Relaxed structures: Sn(100) on Ta2O5(100) (B-type pentoxide structure)

The metal film is strained to fit the substrate, and the learned potential PET-MAD placed it. DFT then relaxed the substrate's upper half and the film's two nearest planes, with the rest of the film rigid.

The strained film alone (24 Sn atoms), relaxed in r2SCAN+rVV10:
24
Lattice="0 5.5122 0 -9.6915 0 0 0 0 34.0479" pbc="T T F"
Sn -4.173 1.568 19.501
Sn -0.937 1.568 19.509
Sn -8.787 4.323 19.508
Sn -5.551 4.324 19.507
Sn -7.396 1.564 19.585
Sn -2.326 4.321 19.582
Sn -3.902 1.559 22.45
Sn -7.117 1.559 22.493
Sn -0.665 1.564 22.46
Sn -9.06 4.319 22.461
Sn -5.825 4.315 22.454
Sn -2.609 4.315 22.494
Sn -7.689 1.578 25.42
Sn -4.459 1.578 25.42
Sn -1.228 1.578 25.42
Sn -8.497 4.334 25.42
Sn -5.266 4.334 25.42
Sn -2.036 4.334 25.42
Sn -6.882 1.578 28.354
Sn -3.651 1.578 28.354
Sn -0.421 1.578 28.354
Sn -9.305 4.334 28.354
Sn -6.074 4.334 28.354
Sn -2.844 4.334 28.354

The substrate's slab alone (40 O and 16 Ta atoms), relaxed in r2SCAN+rVV10:
56
Lattice="0 5.5122 0 -9.6915 0 0 0 0 34.0479" pbc="T T F"
O -9.545 0.429 5.5
O -4.699 0.429 5.5
O -4.989 3.185 5.5
O -0.143 3.185 5.5
O -7.133 0.17 6.339
O -2.287 0.17 6.339
Ta -5.923 1.677 6.302
Ta -1.078 1.677 6.302
O -7.401 2.927 6.341
O -2.555 2.927 6.341
Ta -8.612 4.433 6.303
Ta -3.766 4.433 6.303
O -5.333 1.773 8.095
O -0.487 1.773 8.095
O -9.205 4.529 8.094
O -4.359 4.529 8.094
O -7.547 0.889 9.439
O -2.701 0.889 9.439
O -6.991 3.645 9.439
O -2.145 3.645 9.439
Ta -6.042 2.117 9.828
Ta -1.196 2.117 9.828
Ta -8.495 4.873 9.827
Ta -3.649 4.873 9.827
O -5.196 0.32 10.637
O -0.35 0.32 10.637
O -9.341 3.076 10.637
O -4.495 3.076 10.637
O -6.918 2.011 11.747
O -2.073 2.011 11.747
O -7.619 4.767 11.747
O -2.773 4.767 11.747
Ta -6.072 0.215 12.556
Ta -1.227 0.215 12.556
Ta -8.465 2.971 12.556
Ta -3.619 2.971 12.556
O -9.414 1.443 12.945
O -4.568 1.443 12.945
O -5.123 4.199 12.945
O -0.277 4.199 12.945
O -6.782 0.555 14.289
O -1.936 0.555 14.289
O -7.755 3.311 14.289
O -2.909 3.311 14.289
O -4.978 2.155 16.042
O -0.132 2.155 16.042
O -9.556 4.912 16.042
O -4.71 4.912 16.042
Ta -6.189 0.65 16.079
Ta -1.344 0.65 16.079
Ta -8.346 3.406 16.079
Ta -3.5 3.406 16.079
O -7.412 1.897 16.882
O -2.566 1.897 16.882
O -7.122 4.653 16.882
O -2.276 4.653 16.882

The strained film alone (24 Sn atoms), relaxed in r2SCAN+rVV10:
24
Lattice="0 5.5122 0 -9.6915 0 0 0 0 34.0479" pbc="T T F"
Sn -7.533 2.741 18.986
Sn -4.303 2.741 18.986
Sn -1.072 2.741 18.986
Sn -9.062 5.497 18.986
Sn -5.831 5.497 18.986
Sn -2.601 5.497 18.986
Sn -7.36 2.743 21.922
Sn -4.13 2.743 21.922
Sn -0.899 2.743 21.922
Sn -9.231 5.499 21.922
Sn -6 5.499 21.922
Sn -2.77 5.499 21.922
Sn -7.891 2.741 24.888
Sn -4.66 2.741 24.888
Sn -1.43 2.741 24.888
Sn -8.698 5.497 24.888
Sn -5.468 5.497 24.888
Sn -2.237 5.497 24.888
Sn -7.083 2.741 27.822
Sn -3.852 2.741 27.822
Sn -0.622 2.741 27.822
Sn -9.506 5.497 27.822
Sn -6.275 5.497 27.822
Sn -3.045 5.497 27.822
